Relaxed structures: In0.3125Ga0.6875As/Al0.125Ga0.875As0.6875Sb0.3125 on GaAs(001)

Each layer is strained to the substrate's lattice, and an alloy is one quasirandom cell.

A superlattice of the two layers (Al3As42Ga36In9Sb6), relaxed in r2SCAN:
96
Lattice="7.9917 0 0 0 7.9917 0 0 0 35.5528" pbc="T T T"
Ga 3.957 4.041 0.701
In 3.961 7.969 0.705
In 0.039 4.098 0.77
In 0.045 7.884 0.778
As 5.884 4.106 2.2
As 2.105 4.016 2.338
As 5.978 7.882 2.303
As 2.024 7.981 2.437
In 5.986 2.023 3.744
Ga 2.017 2.021 3.798
Ga 2.036 5.978 3.817
Ga 5.957 5.97 3.757
As 4.025 5.987 5.234
As 7.966 5.973 5.175
As 0.079 2.009 5.285
As 3.925 2 5.307
Ga 4.005 4.018 6.671
Ga 7.985 4.025 6.657
Ga 4.004 7.965 6.667
Ga 7.984 7.954 6.653
As 1.998 4.09 8.029
As 2.008 7.893 8.047
As 5.981 0.004 8.118
As 5.995 3.993 8.1
Ga 2.018 5.977 9.529
Ga 5.98 5.981 9.539
In 2.02 2.008 9.556
Ga 5.975 2.014 9.555
As 0.017 5.992 10.896
As 7.896 1.993 11.018
As 3.984 5.913 10.986
As 4.092 2.095 11.113
In 0.009 4.032 12.584
Ga 4.001 4.045 12.582
In 0.012 7.949 12.587
In 3.996 7.959 12.589
As 2.094 3.997 14.142
As 5.906 4.114 14.094
As 2.003 0.014 14.245
As 6.002 7.881 14.193
Ga 2.028 2.028 15.63
In 5.982 2.026 15.624
Ga 2.009 5.977 15.6
Ga 5.986 5.974 15.652
As 0.018 5.976 17.044
As 3.982 5.993 17.046
As 0.102 2.015 17.13
As 3.909 2 17.171
Ga 0.027 4.019 18.517
Ga 3.977 4.042 18.503
Ga 3.962 7.946 18.514
Al 0.032 7.969 18.494
As 2.012 4.04 19.944
As 5.987 4.022 19.892
As 5.992 7.961 19.881
As 1.997 7.946 19.973
Ga 5.934 1.994 21.249
Ga 2.069 2.018 21.301
Ga 2 5.97 21.441
Ga 5.99 5.993 21.361
As 4.022 2.023 22.743
Sb 7.976 2.008 22.823
As 4.022 5.977 22.827
As 7.961 5.956 22.833
Ga 4.001 0.04 24.158
Ga 4.064 3.963 24.252
Ga 7.991 7.885 24.289
Ga 7.888 4.072 24.385
Sb 2.039 0.012 25.845
Sb 5.953 0 25.836
As 5.937 3.975 25.839
Sb 2.02 3.988 25.858
Al 5.874 5.881 27.335
Ga 5.991 2.071 27.401
Ga 2.116 5.998 27.444
Ga 1.987 1.999 27.509
As 4.018 2.014 28.875
As 7.957 2.009 28.904
As 4.031 5.977 28.898
Sb 7.968 6.001 28.89
Ga 4.027 -0.001 30.289
Ga 3.999 3.997 30.314
Al 7.965 0.108 30.442
Ga 7.988 3.918 30.415
As 2.059 0.016 31.752
As 5.933 0.011 31.822
As 2.036 3.982 31.756
As 5.953 3.992 31.783
Ga 2.137 2.009 33.176
Ga 5.852 2.022 33.212
Ga 2.022 5.985 33.172
Ga 5.963 5.977 33.237
Sb 0.011 1.992 34.617
As 0.026 5.995 34.56
As 3.96 5.914 34.67
As 3.979 2.096 34.757
